Relaxed crystal structures

K4Pd(PO4)2 (C2/m), relaxed in HSE06:
{"group": "C2/m", "cell": {"a": 9.215, "b": 7.857, "c": 7.175, "beta": 98.46}, "sites": [["K", "4g", 0, 0.2505, 0], ["K", "4i", 0.3366, 0, 0.3524], ["Pd", "2c", 0, 0, 0.5], ["P", "4i", 0.2241, 0, 0.7807], ["O", "4i", 0.2132, 0, 0.9896], ["O", "4i", 0.3819, 0, 0.7436], ["O", "8j", 0.134, 0.1526, 0.6773]]}

K2CuPO4 (C2/m), relaxed in HSE06:
{"group": "C2/m", "cell": {"a": 8.879, "b": 8.105, "c": 7.383, "beta": 95.86}, "sites": [["K", "4g", 0, 0.2571, 0], ["K", "4i", 0.3205, 0, 0.336], ["Cu", "4h", 0, 0.1571, 0.5], ["P", "4i", 0.2287, 0, 0.7779], ["O", "4i", 0.2223, 0, 0.9832], ["O", "4i", 0.3905, 0, 0.7266], ["O", "8j", 0.1437, 0.1575, 0.6963]]}

KCuO (I4/mmm), relaxed in HSE06:
{"group": "I4/mmm", "cell": {"a": 9.358, "c": 5.502}, "sites": [["K", "8j", 0.1864, 0.5, 0], ["Cu", "8h", 0.1393, 0.1393, 0], ["O", "8i", 0.2761, 0, 0]]}

KCu2PO4 (I4/mcm), relaxed in HSE06:
{"group": "I4/mcm", "cell": {"a": 7.043, "c": 10.841}, "sites": [["K", "4a", 0, 0, 0.25], ["P", "4b", 0, 0.5, 0.25], ["Cu", "8h", 0.1302, 0.6302, 0], ["O", "16l", 0.1274, 0.6274, 0.169]]}

KCuO (I41/acd), relaxed in HSE06:
{"group": "I4_1/acd", "origin": 2, "cell": {"a": 12.57, "c": 6.056}, "sites": [["K", "16f", 0.5946, 0.8446, 0.125], ["Cu", "16e", 0.8748, 0, 0.25], ["O", "16f", 0.1185, 0.3685, 0.125]]}

KCuO (Ibca), relaxed in HSE06:
{"group": "Ibca", "cell": {"a": 13.307, "b": 10.33, "c": 6.943}, "sites": [["K", "16f", 0.5929, 0.8562, 0.143], ["Cu", "8c", 0.8764, 0, 0.25], ["Cu", "8d", 0.25, 0.3948, 0], ["O", "16f", 0.115, 0.3955, 0.0392]]}

K3CuO2 (P41212), relaxed in r2SCAN:
{"group": "P4_12_12", "cell": {"a": 6.023, "c": 13.546}, "sites": [["K", "4a", 0.5725, 0.5725, 0], ["K", "8b", 0.0296, 0.5297, 0.1256], ["Cu", "4a", 0.0061, 0.0061, 0], ["O", "8b", 0.2171, 0.8012, 0.9836]]}
